Relaxed structures from a DFT study of a regular Si-Si bond near the interface of SiO2 on Si0.75Ge0.25(001) strained to Si

They can include metastable forms and reference structures, such as a clean host or a free molecule. Learned potentials proposed many of the starting structures, and made any amorphous part.

A periodic cell (Ge20H6O69Si113), relaxed in r2SCAN:
208
Lattice="10.8886 0 0 0 10.8886 0 0.5327 0.1803 30.2467" pbc="T T T"
O 2.827 8.226 0.114
O 8.341 2.745 0.229
Si 1.665 7.137 0.56
Si 3.946 9.349 0.596
Si 1.289 1.315 0.693
Si 7.27 1.598 0.746
Si 4.422 4.133 0.65
Si 7.473 7.403 0.737
Si 9.164 9.121 0.734
Si 9.45 3.812 0.83
Si 2.824 5.449 1.814
Si 2.847 0.074 1.936
Si 0.125 8.236 1.945
Si 5.6 8.239 1.904
Si 5.717 2.799 2.049
Si 8.341 5.558 1.953
Si 8.322 10.883 2.062
Si 0.069 2.648 2.159
Si 4.228 6.809 3.218
Si 4.243 1.431 3.292
Si 1.527 4.11 3.288
Si 9.736 6.838 3.345
Si 1.503 9.588 3.312
Si 7.032 4.184 3.383
Si 6.88 9.587 3.365
Si 9.641 1.309 3.489
Si 2.909 8.209 4.615
Ge 5.545 0.058 4.748
Si 2.914 2.801 4.665
Ge 0.177 5.45 4.728
Ge 5.566 5.491 4.707
Si 8.341 8.235 4.66
Si 8.351 2.791 4.752
Ge 0.163 10.861 4.8
Ge 1.563 1.436 6.096
Ge 6.968 1.442 6.135
Si 4.229 4.115 6.111
Si 9.707 4.097 6.14
Ge 1.579 6.871 6.089
Ge 6.996 6.89 6.083
Si 4.2 9.536 6.096
Si 9.657 9.518 6.147
Si 0.184 2.767 7.504
Si 5.593 2.8 7.5
Si 2.918 5.486 7.494
Si 8.355 5.489 7.458
Si 0.168 8.199 7.485
Si 5.61 8.239 7.468
Si 2.891 10.919 7.47
Si 8.344 10.927 7.498
Si 4.227 1.42 8.813
Si 1.564 4.108 8.845
Si 7 4.149 8.821
Si 9.705 6.839 8.829
Si 4.283 6.868 8.835
Si 1.544 9.556 8.83
Si 6.979 9.572 8.847
Si 9.696 1.417 8.853
Ge 5.584 0.072 10.197
Si 2.933 2.779 10.22
Si 8.374 2.84 10.19
Ge 0.181 5.463 10.213
Ge 5.627 5.477 10.236
Si 8.348 8.192 10.182
Si 2.962 8.253 10.189
Ge 11.046 10.893 10.223
Ge 1.58 1.399 11.607
Ge 6.944 1.534 11.558
Si 4.273 4.111 11.642
Si 9.705 4.144 11.641
Ge 1.645 6.838 11.564
Si 9.663 9.508 11.585
Si 4.275 9.592 11.627
Ge 7.028 6.848 11.663
Si 8.266 10.956 12.81
Si 11.095 2.789 12.944
Si 11.094 8.139 12.888
Si 3 5.492 13.023
Si 5.653 8.264 12.992
Si 2.946 10.935 13.026
Si 5.625 2.851 13.09
Si 8.383 5.471 13.09
Si 9.637 1.392 14.112
Si 1.542 9.49 14.238
Si 1.606 4.099 14.31
Si 7.021 9.652 14.299
Si 4.273 1.439 14.42
Si 9.81 6.838 14.376
Si 4.341 6.923 14.39
Si 7.027 4.156 14.534
Si 8.997 8.834 15.302
Si 10.652 10.548 15.269
Si 8.343 2.538 15.695
Si 2.784 8.128 15.688
Si 2.982 2.861 15.792
Ge 11.083 5.333 15.767
Ge 5.56 10.874 15.806
Ge 5.817 5.78 15.932
O 11.008 0.231 16.773
O 2.099 2 16.905
Si 10.053 3.501 16.921
Si 3.943 9.594 17.046
Si 4.148 4.526 17.078
Si 1.742 6.522 17.101
Si 7.207 1.013 17.165
Si 0.572 1.674 17.381
Si 8.458 9.016 17.509
O 2.948 5.526 17.626
H 3.021 10.584 17.665
Ge 6.843 7.228 17.837
O 8.031 10.598 17.756
H 9.623 3.911 18.272
O 6.737 1.939 18.425
O 4.922 3.878 18.361
O 0.97 7.151 18.394
O 9.678 8.709 18.561
Si 5.108 8.527 18.742
O 0.481 1.424 18.967
Si 6.218 3.296 19.137
O 7.437 4.369 19.245
Si 10.514 7.483 19.23
O 9.549 6.167 19.277
Si 7.944 5.899 19.517
O 5.736 9.798 19.588
O 4.313 7.611 19.844
Si 10.891 1.171 20.47
O 5.716 2.951 20.618
O 9.272 1.04 20.689
O 10.986 7.99 20.692
O 0.639 10.642 20.971
O 7.773 6.247 21.102
Si 5.534 10.319 21.111
O 4.525 0.679 21.22
O 0.513 2.453 21.285
O 3.139 2.88 21.305
Si 4.382 7.616 21.464
Si 4.6 2.26 21.552
Si 10.873 9.309 21.627
O 6.973 10.804 21.639
Si 8.545 0.15 21.848
O 1.488 4.856 21.823
O 2.889 7.223 21.928
O 9.292 9.601 21.884
Si 1.713 3.239 22.002
O 4.88 9.088 21.951
O 5.412 6.534 22.074
Si 6.904 6.048 22.452
Si 2.229 5.981 22.719
O 6.921 4.485 22.883
O 0.734 9.033 23.028
O 5.117 2.508 23.068
O 8.744 0.904 23.261
O 3.449 5.189 23.432
O 1.636 2.735 23.53
O 7.461 6.934 23.692
Si 6.164 3.445 23.872
O 1.248 6.575 23.851
H 2.122 3.196 24.22
Si 0.536 7.977 24.233
O 9.86 7.69 24.387
Si 8.108 1.166 24.715
O 7.192 2.498 24.671
Si 8.458 7.175 24.947
O 5.356 4.33 24.962
Si 3.941 5.094 24.956
O 7.217 10.753 25.139
O 2.779 4.189 25.633
O 4.076 6.572 25.576
O 1.135 8.561 25.601
O 9.338 1.436 25.73
O 8.665 5.769 25.738
H 2.724 10.511 25.914
O 7.906 8.316 25.965
O 5.404 8.869 25.986
Si 6.873 9.55 26.174
O 0.739 2.718 26.452
Si 2.055 9.415 26.622
Si 4.515 7.686 26.668
Si 10.128 2.243 26.881
Si 2.024 3.573 26.916
O 9.3 3.599 27.225
Si 8.933 5.181 27.222
O 3.178 8.397 27.243
O 3.093 2.613 27.651
O 5.231 4.209 27.678
O 6.943 10.218 27.653
O 1.642 4.824 27.849
O 5.369 6.885 27.801
O 1.113 10.037 27.781
O 10.162 6.029 27.889
O 5.395 1.499 27.951
O 10.299 1.204 28.116
O 7.573 5.385 28.065
Si 4.564 2.847 28.275
Si 5.994 5.489 28.348
Si 6.164 0.279 28.705
Si 0.563 5.582 28.775
Si 11.014 10.803 28.802
O 9.93 9.75 29.396
O 1.345 6.807 29.485
H 7.741 7.345 29.546
O 5.097 10.244 29.502
O 7.226 0.975 29.694
O 10.914 4.512 29.847
H 2.34 2.438 29.948
O 4.454 3.121 29.869
O 5.767 5.402 29.955
O 0.936 0.389 30.113

A periodic cell (Ge20H6O69Si113, charge +1, net moment 1 μB), relaxed in r2SCAN:
208
Lattice="10.8886 0 0 0 10.8886 0 0.5327 0.1803 30.2467" pbc="T T T"
O 2.82 8.215 0.138
O 8.335 2.729 0.236
Si 4.409 4.12 0.634
Si 1.659 7.122 0.573
Si 3.942 9.336 0.609
Si 1.288 1.303 0.7
Si 7.262 1.582 0.749
Si 7.457 7.395 0.742
Si 9.15 9.114 0.733
Si 9.446 3.802 0.82
Si 2.814 5.432 1.822
Si 2.839 0.062 1.948
Si 5.587 8.223 1.922
Si 5.696 2.783 2.044
Si 8.325 5.545 1.95
Si 0.104 8.22 1.95
Si 8.304 10.867 2.075
Si 0.057 2.639 2.16
Si 4.207 6.793 3.231
Si 4.225 1.421 3.305
Si 1.507 4.097 3.299
Si 1.481 9.576 3.317
Si 7.008 4.171 3.379
Si 9.708 6.825 3.355
Si 6.86 9.572 3.384
Si 9.623 1.301 3.493
Si 2.88 8.193 4.625
Si 2.885 2.783 4.681
Ge 0.146 5.433 4.739
Ge 5.538 5.468 4.714
Si 8.307 8.212 4.683
Ge 5.517 0.041 4.765
Si 8.321 2.778 4.755
Ge 0.135 10.845 4.808
Ge 1.528 1.419 6.115
Ge 6.938 1.433 6.146
Si 4.196 4.101 6.125
Ge 1.543 6.859 6.1
Ge 6.951 6.863 6.107
Si 4.164 9.519 6.111
Si 9.668 4.082 6.154
Si 9.623 9.507 6.158
Si 0.137 2.746 7.521
Si 5.554 2.781 7.516
Si 2.876 5.47 7.507
Si 8.306 5.459 7.485
Si 5.557 8.214 7.493
Si 11.016 8.184 7.498
Si 2.849 10.895 7.492
Si 8.305 10.913 7.512
Si 4.187 1.4 8.827
Si 9.651 6.83 8.838
Si 9.65 1.398 8.883
Si 1.514 4.096 8.855
Si 6.95 4.116 8.86
Si 4.218 6.85 8.871
Si 1.494 9.535 8.858
Si 6.937 9.553 8.854
Si 2.885 2.763 10.221
Si 8.31 2.789 10.241
Ge 11.003 5.447 10.216
Si 2.876 8.219 10.24
Si 8.301 8.184 10.201
Ge 5.534 10.924 10.208
Ge 5.577 5.465 10.263
Ge 10.995 10.87 10.257
Ge 1.535 1.388 11.621
Ge 6.895 1.444 11.617
Si 4.21 4.09 11.649
Ge 1.522 6.816 11.624
Si 9.611 9.488 11.631
Si 4.218 9.566 11.641
Si 9.636 4.142 11.651
Ge 6.974 6.857 11.682
Si 11.05 2.801 12.935
Si 8.218 10.871 12.922
Si 2.912 5.462 13.028
Si 10.979 8.126 12.996
Si 5.588 8.253 13.026
Si 2.915 10.933 13.038
Si 5.559 2.807 13.078
Si 8.326 5.484 13.106
Si 9.571 1.441 14.119
Si 1.534 4.084 14.343
Si 1.545 9.451 14.259
Si 4.254 6.885 14.366
Si 6.931 9.585 14.435
Si 4.236 1.423 14.451
Si 6.93 4.157 14.472
Si 9.679 6.831 14.515
Si 10.651 10.577 15.112
Si 8.268 2.625 15.666
Si 2.779 8.113 15.727
Si 2.844 2.755 15.796
Ge 11.034 5.326 15.824
Si 8.382 8.337 15.842
Ge 5.638 5.644 15.874
Ge 5.522 10.897 15.886
O 1.865 1.716 16.694
O 10.679 10.913 16.854
Si 9.97 3.499 16.968
Si 4.006 4.43 17.109
Si 1.711 6.527 17.127
Si 3.92 9.583 17.106
Si 7.179 1.167 17.16
Si 0.409 1.601 17.387
Si 9.351 9.845 17.375
Ge 6.913 7.181 17.469
O 2.86 5.481 17.658
H 2.972 10.501 17.794
O 8.248 10.952 17.781
O 6.699 2.052 18.43
H 9.594 3.846 18.355
O 4.849 3.912 18.398
O 1.023 7.251 18.414
Si 5.314 8.552 18.624
O 9.935 9.021 18.63
O 0.438 1.258 18.936
Si 6.209 3.425 19.127
O 7.425 4.508 19.105
O 9.546 6.407 19.182
Si 10.596 7.648 19.258
Si 7.951 6.038 19.381
O 5.913 9.838 19.468
O 4.714 7.51 19.748
Si 10.937 1.187 20.501
O 5.797 3.13 20.639
O 9.329 1.074 20.733
O 11.049 8.055 20.75
O 4.671 0.781 21.043
O 7.733 6.32 20.973
Si 5.626 10.375 20.982
O 0.609 2.543 21.125
O 0.714 10.703 21.056
O 3.221 2.912 21.291
Si 4.525 7.637 21.366
Si 4.699 2.33 21.518
O 7.041 10.8 21.607
O 1.573 4.915 21.72
O 3.007 7.219 21.724
Si 10.945 9.368 21.707
O 4.882 9.169 21.773
Si 8.591 0.178 21.886
Si 1.779 3.304 21.929
O 9.362 9.642 21.943
O 5.501 6.646 22.17
Si 6.998 6.101 22.414
Si 2.337 6.035 22.605
O 6.992 4.541 22.863
O 5.218 2.519 23.037
O 0.812 9.105 23.095
O 8.747 0.949 23.283
O 1.607 2.799 23.444
O 3.516 5.227 23.364
O 7.662 6.97 23.606
O 1.382 6.646 23.744
Si 6.227 3.499 23.855
H 2.067 3.24 24.168
Si 0.66 7.994 24.26
O 10.005 7.658 24.466
Si 8.116 1.205 24.744
O 7.243 2.566 24.688
O 5.38 4.372 24.922
Si 3.957 5.124 24.91
Si 8.554 7.195 24.941
O 7.205 10.805 25.152
O 2.784 4.215 25.572
O 4.07 6.588 25.564
O 1.289 8.537 25.623
O 8.662 5.788 25.75
O 9.357 1.431 25.751
O 7.972 8.368 25.903
O 5.454 8.843 25.951
H 2.788 10.546 26.007
Si 6.901 9.561 26.156
O 0.77 2.72 26.409
Si 4.564 7.677 26.661
Si 2.138 9.419 26.683
Si 10.171 2.245 26.88
Si 2.052 3.584 26.87
O 9.346 3.604 27.218
Si 8.961 5.182 27.223
O 3.271 8.413 27.301
O 3.126 2.623 27.592
O 5.29 4.176 27.662
O 6.95 10.193 27.653
O 1.66 4.812 27.833
O 5.43 6.854 27.766
O 1.139 9.996 27.818
O 10.193 6.035 27.877
O 5.395 1.468 27.955
O 10.364 1.207 28.114
O 7.617 5.36 28.097
Si 4.583 2.833 28.254
Si 6.032 5.462 28.342
Si 6.17 0.252 28.709
Si 0.582 5.566 28.767
Si 11.033 10.788 28.814
O 9.921 9.756 29.4
O 1.364 6.784 29.488
O 5.109 10.22 29.518
H 7.709 7.345 29.553
O 7.233 0.955 29.695
O 4.437 3.119 29.845
O 10.911 4.5 29.835
H 2.333 2.414 29.938
O 5.761 5.388 29.946
O 0.937 0.361 30.142

A periodic cell (Ge20H6O69Si113, charge +1, net moment 1 μB), relaxed in r2SCAN:
208
Lattice="10.8886 0 0 0 10.8886 0 0.5327 0.1803 30.2467" pbc="T T T"
O 2.811 8.197 0.157
O 8.329 2.706 0.252
Si 4.401 4.114 0.619
Si 1.652 7.1 0.581
Si 3.935 9.319 0.617
Si 1.276 1.273 0.692
Si 7.248 1.562 0.748
Si 7.445 7.372 0.746
Si 9.136 9.1 0.729
Si 9.445 3.779 0.825
Si 2.813 5.415 1.842
Si 5.579 8.201 1.936
Si 2.823 0.04 1.964
Si 5.678 2.768 2.046
Si 8.316 5.523 1.963
Si 0.089 8.204 1.961
Si 8.291 10.846 2.091
Si 0.054 2.608 2.17
Si 4.2 6.777 3.247
Si 4.212 1.403 3.314
Si 1.501 4.072 3.309
Si 1.467 9.553 3.329
Si 6.995 4.149 3.384
Si 9.697 6.805 3.367
Si 6.851 9.549 3.398
Si 9.613 1.281 3.503
Si 2.874 2.759 4.71
Ge 5.532 5.45 4.741
Si 2.867 8.172 4.655
Si 8.295 8.186 4.712
Si 8.308 2.756 4.779
Ge 0.139 5.411 4.757
Ge 0.122 10.82 4.838
Ge 5.506 10.912 4.785
Ge 1.516 1.394 6.143
Si 4.191 4.08 6.147
Ge 1.533 6.832 6.124
Ge 6.941 6.838 6.141
Si 4.154 9.502 6.133
Ge 6.928 1.407 6.169
Si 9.662 4.06 6.171
Si 9.609 9.478 6.184
Si 2.868 5.446 7.545
Si 8.303 5.429 7.526
Si 5.54 8.194 7.533
Si 11.004 8.153 7.537
Si 2.843 10.872 7.537
Si 11.012 2.725 7.562
Si 5.546 2.759 7.553
Si 8.29 10.886 7.551
Si 4.182 1.382 8.87
Si 9.635 1.37 8.917
Si 1.513 4.068 8.893
Si 6.948 4.083 8.9
Si 4.202 6.83 8.91
Si 9.649 6.792 8.881
Si 1.477 9.514 8.889
Si 6.913 9.534 8.894
Si 8.291 8.161 10.23
Si 2.879 2.738 10.283
Si 8.296 2.745 10.305
Ge 5.571 5.44 10.302
Ge 11.002 5.404 10.281
Si 2.847 8.198 10.288
Ge 5.521 10.911 10.279
Ge 10.993 10.86 10.306
Ge 1.53 1.37 11.687
Ge 6.885 1.416 11.71
Si 4.217 4.068 11.7
Si 9.653 4.064 11.71
Ge 1.51 6.79 11.683
Ge 6.974 6.831 11.706
Si 9.593 9.472 11.651
Si 4.162 9.567 11.689
Si 10.932 8.103 13.022
Si 5.553 8.236 13.014
Si 8.219 10.822 12.998
Si 11.036 2.718 13.064
Si 2.909 5.43 13.084
Si 8.332 5.43 13.112
Si 2.855 10.904 13.149
Si 5.533 2.783 13.178
Si 9.599 1.289 14.259
Si 1.416 9.43 14.325
Si 1.552 4.055 14.422
Si 4.264 6.885 14.385
Si 6.877 9.527 14.443
Si 6.973 4.135 14.518
Si 9.643 6.799 14.513
Si 4.18 1.419 14.572
Si 10.891 10.752 15.598
Si 8.372 2.65 15.718
Si 2.801 8.159 15.715
Ge 11.087 5.409 15.834
Si 8.267 8.218 15.822
Ge 5.766 5.742 15.86
Ge 5.575 10.917 15.92
Si 3.021 2.971 15.965
O 1.065 0.902 16.291
Si 10.073 3.617 17
Si 4.205 4.601 17.102
Si 1.81 6.576 17.14
Si 3.95 9.614 17.107
Si 9.417 9.757 17.115
Si 7.294 1.162 17.17
Si 0.804 2 17.458
O 2.313 2.619 17.459
Ge 6.934 7.181 17.517
O 3.023 5.606 17.661
O 8.364 10.904 17.66
H 3.015 10.543 17.8
O 5.016 3.979 18.365
H 9.64 3.987 18.358
O 9.993 8.97 18.432
O 6.798 2.013 18.466
O 1.102 7.22 18.452
Si 5.334 8.571 18.628
O 11.191 1.187 18.761
Si 6.318 3.411 19.129
O 7.546 4.478 19.153
O 9.588 6.422 19.196
Si 10.63 7.677 19.189
Si 8.009 6.029 19.395
O 5.931 9.867 19.461
O 4.753 7.537 19.767
Si 10.918 1.238 20.355
O 5.848 3.123 20.628
O 9.329 1.187 20.721
O 11.037 8.142 20.68
O 0.676 2.616 20.862
O 4.643 0.804 21.019
O 7.74 6.336 20.977
Si 5.635 10.423 20.964
O 0.701 10.784 20.981
O 3.257 2.992 21.241
Si 4.556 7.679 21.378
Si 4.709 2.358 21.479
O 1.58 4.982 21.62
Si 10.931 9.449 21.631
O 7.035 10.908 21.579
O 3.029 7.282 21.724
Si 8.591 0.267 21.849
Si 1.773 3.362 21.778
O 4.928 9.209 21.783
O 9.35 9.726 21.877
O 5.513 6.679 22.201
Si 7.009 6.118 22.415
Si 2.32 6.083 22.548
O 6.985 4.56 22.874
O 5.201 2.537 23.013
O 0.783 9.174 23.029
O 8.736 0.988 23.28
O 1.495 2.832 23.276
O 3.466 5.254 23.338
O 7.696 6.978 23.603
O 1.333 6.695 23.663
Si 6.2 3.512 23.841
H 1.951 3.233 24.024
Si 0.659 8.062 24.192
O 10.012 7.746 24.494
Si 8.082 1.217 24.731
O 7.201 2.574 24.695
O 5.336 4.382 24.901
Si 3.91 5.13 24.876
Si 8.574 7.224 24.938
O 7.179 10.806 25.138
O 2.741 4.21 25.535
O 1.352 8.604 25.531
O 4.023 6.584 25.56
O 8.708 5.816 25.748
O 9.307 1.433 25.766
O 7.949 8.37 25.909
O 5.43 8.836 25.939
Si 6.875 9.561 26.139
H 2.811 10.605 26.072
O 0.748 2.695 26.382
Si 4.533 7.673 26.645
Si 2.139 9.444 26.662
Si 2.025 3.574 26.833
Si 10.148 2.242 26.872
O 9.352 3.617 27.225
Si 8.959 5.195 27.219
O 3.249 8.42 27.296
O 3.104 2.626 27.572
O 6.918 10.19 27.642
O 5.278 4.165 27.652
O 1.62 4.792 27.809
O 5.396 6.848 27.756
O 1.092 9.969 27.788
O 10.169 6.042 27.924
O 5.364 1.46 27.969
O 10.35 1.208 28.115
O 7.597 5.366 28.069
Si 4.556 2.831 28.241
Si 6.012 5.459 28.321
Si 6.149 0.243 28.705
Si 0.572 5.545 28.771
Si 11.014 10.777 28.795
O 9.9 9.754 29.403
O 1.374 6.749 29.5
O 5.1 10.209 29.533
H 7.691 7.32 29.559
O 7.218 0.941 29.695
O 4.406 3.124 29.834
O 10.917 4.475 29.85
H 2.329 2.391 29.943
O 5.753 5.379 29.932
O 0.938 0.333 30.123

A periodic cell (Ge20H6O69Si113, charge +2), relaxed in r2SCAN:
208
Lattice="10.8886 0 0 0 10.8886 0 0.5327 0.1803 30.2467" pbc="T T T"
O 2.811 8.199 0.157
O 8.332 2.705 0.253
Si 4.4 4.113 0.601
Si 1.65 7.102 0.565
Si 3.936 9.321 0.602
Si 1.272 1.268 0.675
Si 7.248 1.561 0.733
Si 7.442 7.366 0.731
Si 9.132 9.099 0.71
Si 9.45 3.78 0.813
Si 2.814 5.416 1.838
Si 5.581 8.199 1.929
Si 2.822 0.041 1.956
Si 5.674 2.767 2.039
Si 8.315 5.522 1.957
Si 0.085 8.206 1.954
Si 8.294 10.844 2.085
Si 0.062 2.61 2.162
Si 4.199 6.778 3.235
Si 4.212 1.402 3.302
Si 1.503 4.074 3.301
Si 1.467 9.554 3.315
Si 6.992 4.147 3.371
Si 9.695 6.806 3.357
Si 6.851 9.548 3.388
Si 9.615 1.284 3.487
Si 2.873 2.758 4.709
Ge 5.533 5.453 4.737
Si 2.866 8.172 4.655
Si 8.294 8.185 4.713
Si 8.306 2.756 4.778
Ge 0.139 5.413 4.753
Ge 0.122 10.82 4.833
Ge 5.506 10.913 4.78
Ge 1.514 1.391 6.136
Si 4.193 4.081 6.138
Ge 1.531 6.83 6.119
Ge 6.94 6.837 6.136
Si 4.156 9.503 6.125
Ge 6.927 1.405 6.162
Si 9.663 4.061 6.163
Si 9.611 9.479 6.178
Si 2.869 5.444 7.547
Si 8.304 5.428 7.529
Si 5.538 8.194 7.536
Si 11.006 8.153 7.54
Si 2.845 10.871 7.539
Si 11.011 2.725 7.564
Si 5.547 2.76 7.555
Si 8.29 10.886 7.554
Si 4.182 1.384 8.866
Si 9.635 1.37 8.914
Si 1.514 4.066 8.89
Si 6.949 4.083 8.898
Si 4.201 6.829 8.907
Si 9.649 6.792 8.879
Si 1.479 9.513 8.887
Si 6.914 9.533 8.892
Si 8.291 8.159 10.238
Si 2.88 2.737 10.291
Si 8.295 2.744 10.313
Ge 5.573 5.441 10.308
Ge 11.005 5.405 10.287
Si 2.847 8.196 10.297
Ge 5.523 10.912 10.285
Ge 10.995 10.861 10.311
Ge 1.53 1.369 11.689
Ge 6.883 1.417 11.713
Si 4.219 4.069 11.702
Si 9.655 4.064 11.711
Ge 1.511 6.788 11.687
Ge 6.974 6.83 11.71
Si 9.595 9.473 11.653
Si 4.164 9.567 11.69
Si 10.932 8.103 13.033
Si 5.553 8.236 13.027
Si 8.219 10.821 13.006
Si 11.037 2.717 13.077
Si 2.91 5.428 13.096
Si 8.334 5.429 13.124
Si 5.534 2.785 13.19
Si 2.856 10.903 13.159
Si 9.597 1.29 14.264
Si 1.42 9.429 14.331
Si 1.553 4.053 14.43
Si 4.263 6.884 14.394
Si 6.975 4.136 14.528
Si 9.645 6.798 14.522
Si 6.88 9.528 14.451
Si 4.18 1.419 14.576
Si 10.893 10.753 15.608
Si 8.376 2.651 15.733
Si 2.802 8.159 15.727
Ge 11.09 5.408 15.849
Si 8.271 8.219 15.836
Ge 5.77 5.747 15.873
Ge 5.578 10.92 15.929
Si 3.025 2.972 15.98
O 1.064 0.916 16.282
Si 10.076 3.618 17.015
Si 4.21 4.603 17.116
Si 3.953 9.619 17.112
Si 9.422 9.757 17.131
Si 7.296 1.163 17.184
Si 1.813 6.578 17.156
Si 0.806 1.997 17.469
O 2.316 2.616 17.468
Ge 6.939 7.182 17.529
O 3.027 5.607 17.668
O 8.365 10.903 17.665
H 3.014 10.549 17.799
O 5.023 3.978 18.371
H 9.644 3.99 18.372
O 9.998 8.969 18.44
O 6.801 2.014 18.475
O 1.104 7.224 18.461
Si 5.335 8.576 18.638
O 11.19 1.17 18.759
Si 6.322 3.411 19.143
O 7.551 4.479 19.155
O 9.591 6.422 19.198
Si 10.633 7.677 19.206
Si 8.016 6.026 19.409
O 5.927 9.873 19.461
O 4.747 7.539 19.764
Si 10.922 1.233 20.359
O 5.851 3.124 20.638
O 9.333 1.183 20.719
O 11.038 8.143 20.693
O 0.681 2.617 20.845
O 4.645 0.806 21.025
O 7.743 6.338 20.983
Si 5.635 10.424 20.971
O 0.707 10.783 20.986
O 3.258 2.994 21.236
Si 4.55 7.678 21.379
Si 4.707 2.359 21.487
O 1.578 4.983 21.613
Si 10.937 9.452 21.645
O 7.04 10.902 21.578
O 3.024 7.283 21.721
Si 1.772 3.363 21.771
O 4.929 9.206 21.781
Si 8.594 0.269 21.852
O 9.357 9.73 21.892
O 5.508 6.673 22.192
Si 7.003 6.117 22.42
Si 2.317 6.081 22.544
O 6.986 4.558 22.875
O 5.197 2.54 23.021
O 0.793 9.174 23.041
O 8.732 1.001 23.277
O 1.489 2.828 23.266
O 3.466 5.252 23.332
O 7.679 6.982 23.608
O 1.334 6.691 23.665
Si 6.199 3.514 23.846
H 1.945 3.226 24.014
Si 0.656 8.055 24.195
O 10.007 7.738 24.479
Si 8.079 1.221 24.73
O 7.197 2.577 24.704
O 5.337 4.391 24.903
Si 3.909 5.133 24.87
Si 8.57 7.224 24.934
O 7.18 10.806 25.133
O 2.742 4.209 25.529
O 1.334 8.588 25.547
O 4.017 6.586 25.557
O 8.705 5.814 25.744
O 9.304 1.431 25.768
O 7.954 8.37 25.912
O 5.432 8.835 25.933
Si 6.878 9.56 26.13
H 2.799 10.6 26.051
O 0.745 2.696 26.375
Si 4.532 7.675 26.637
Si 2.136 9.44 26.655
Si 2.022 3.574 26.822
Si 10.146 2.244 26.867
O 9.352 3.618 27.23
Si 8.955 5.194 27.213
O 3.253 8.427 27.295
O 3.097 2.624 27.569
O 6.919 10.188 27.637
O 5.272 4.166 27.65
O 1.62 4.792 27.802
O 5.393 6.851 27.754
O 1.103 9.973 27.795
O 10.162 6.044 27.924
O 5.364 1.463 27.964
O 10.353 1.213 28.117
O 7.594 5.365 28.068
Si 4.551 2.831 28.23
Si 6.01 5.462 28.309
Si 6.15 0.244 28.69
Si 0.571 5.547 28.756
Si 11.012 10.778 28.786
O 9.895 9.751 29.39
O 1.373 6.752 29.49
H 7.687 7.311 29.547
O 5.1 10.214 29.527
O 7.218 0.94 29.688
O 4.398 3.122 29.829
O 10.924 4.483 29.849
H 2.323 2.377 29.917
O 5.751 5.381 29.927
O 0.917 0.325 30.135
